Relaxed structures: Fm-3m NaCl(110) on Im-3 IrP3(110)

2 cells of NaCl(110) on 1 of IrP3(110), with [1-12] along [1-1-1]; the film is strained by +2.1% and +2.1% in the plane and −1.4% along its normal. The learned potential PET-MAD placed the film on the substrate, for up to three pairs of terminations. DFT then relaxed up to 6 Å on each side of the interface, with the rest of the substrate held and the rest of the film rigid, and the same atoms of each slab alone.

The interface (20 Cl, 16 Ir, 20 Na and 48 P atoms), relaxed in r2SCAN+rVV10:
104
Lattice="6.9451 0 0 -2.315 6.5479 0 0 0 56" pbc="T T F"
Ir 3.526 0.059 7.293
P 2.428 1.898 7.831
P 4.025 3.401 7.905
P 0.107 4.897 8.224
P 4.697 0.246 9.109
P 5.781 2.177 9.101
Ir 1.156 1.664 9.819
P -1.263 5.834 9.761
P 1.376 3.976 9.897
Ir 3.528 4.891 9.859
P 3.256 1.212 10.715
P 4.554 3.036 10.767
P 0.049 4.879 11.456
P 0.033 1.418 11.885
P 3.316 6.042 11.886
Ir 3.473 0 12.696
Ir -1.157 3.274 12.696
P 1.318 0.499 13.484
P 4.599 5.139 13.484
P 4.599 1.659 13.916
P 0.031 3.523 14.705
P 1.318 5.344 14.705
Ir 1.157 1.637 15.531
P 3.312 2.569 15.493
Ir 3.473 4.911 15.531
P 5.949 0.705 15.569
P -1.318 4.478 16.358
P -0.031 6.298 16.358
P 4.661 1.615 17.146
P 0.997 2.775 17.578
P 2.346 4.683 17.578
Ir 3.473 0 18.366
Ir -1.157 3.274 18.366
P 2.284 1.865 19.155
P 3.633 3.773 19.155
P -0.031 4.933 19.587
P 4.661 0.249 20.376
P 5.949 2.07 20.376
Ir 1.157 1.637 21.202
P 1.318 3.979 21.24
Ir 3.473 4.911 21.202
P -1.318 5.843 21.164
P 3.312 1.204 22.028
P 4.599 3.025 22.028
P 0.031 4.889 22.817
P 0.031 1.409 23.249
P 3.312 6.049 23.249
Ir 5.787 3.265 24.038
Ir 1.155 6.544 24.021
P 4.602 5.141 24.846
P 1.322 0.499 24.859
P 4.573 1.672 25.259
P 0.041 3.459 26.034
P 1.334 5.298 25.962
P 3.293 2.613 26.85
P 5.905 0.767 26.95
Ir 1.158 1.643 26.933
Ir 3.431 4.956 26.884
P -1.322 4.469 27.654
P 0.144 6.155 27.665
P 4.589 1.718 28.482
P 1.879 4.97 28.801
P 0.866 2.912 28.962
Ir 5.655 3.393 29.575
Na 6.495 0.689 31.105
Cl -0.665 5.426 31.189
Cl 4.295 2.578 31.548
Na 1.858 4.013 31.479
Na 2.999 0.718 33.165
Cl 2.997 5.732 33.238
Cl 0.728 2.326 33.252
Na 5.376 4.09 33.397
Na 6.483 0.777 35.207
Cl 4.175 2.402 35.227
Na 1.889 4.024 35.209
Cl -0.414 5.694 35.21
Na 3.034 0.769 37.157
Cl 0.72 2.406 37.157
Na 5.349 4.043 37.157
Cl 3.035 5.68 37.157
Na 6.507 0.769 39.091
Cl 4.192 2.406 39.091
Na 1.877 4.043 39.091
Cl -0.438 5.68 39.091
Na 3.034 0.769 41.026
Cl 0.72 2.406 41.026
Na 5.349 4.043 41.026
Cl 3.035 5.68 41.026
Na 6.507 0.769 42.96
Cl 4.192 2.406 42.96
Na 1.877 4.043 42.96
Cl -0.438 5.68 42.96
Na 3.033 0.769 44.864
Cl 0.722 2.405 44.908
Na 5.348 4.043 44.864
Cl 3.037 5.679 44.908
Cl 4.197 2.405 46.816
Cl -0.433 5.679 46.816
Na 6.517 0.771 46.906
Na 1.887 4.045 46.906
Na 3.038 0.766 48.583
Na 5.353 4.04 48.583
Cl 0.729 2.405 48.774
Cl 3.044 5.679 48.774

The strained slab of Fm-3m NaCl(110) alone (20 Cl and 20 Na atoms), relaxed in r2SCAN+rVV10:
40
Lattice="6.9451 0 0 -2.315 6.5479 0 0 0 30.72" pbc="T T F"
Cl 4.195 2.402 6.642
Cl -0.434 5.676 6.642
Na 6.509 0.767 6.832
Na 1.876 4.042 6.831
Na 3.038 0.766 8.507
Na 5.349 4.041 8.504
Cl 0.724 2.406 8.606
Cl 3.037 5.678 8.604
Cl 4.196 2.405 10.516
Cl -0.436 5.681 10.517
Na 6.511 0.766 10.557
Na 1.879 4.04 10.557
Na 3.035 0.768 12.461
Cl 0.72 2.405 12.461
Na 5.351 4.042 12.461
Cl 3.035 5.679 12.461
Na 6.508 0.768 14.396
Cl 4.193 2.405 14.396
Na 1.878 4.042 14.396
Cl -0.437 5.679 14.396
Na 3.035 0.768 16.33
Cl 0.72 2.405 16.33
Na 5.351 4.042 16.33
Cl 3.035 5.679 16.33
Na 6.508 0.768 18.265
Cl 4.193 2.405 18.265
Na 1.878 4.042 18.265
Cl -0.437 5.679 18.265
Na 3.035 0.769 20.168
Cl 0.723 2.405 20.212
Na 5.349 4.042 20.168
Cl 3.038 5.679 20.212
Cl 4.198 2.405 22.12
Cl -0.432 5.679 22.12
Na 6.518 0.77 22.21
Na 1.888 4.044 22.21
Na 3.039 0.766 23.887
Na 5.354 4.04 23.887
Cl 0.73 2.405 24.078
Cl 3.045 5.679 24.078
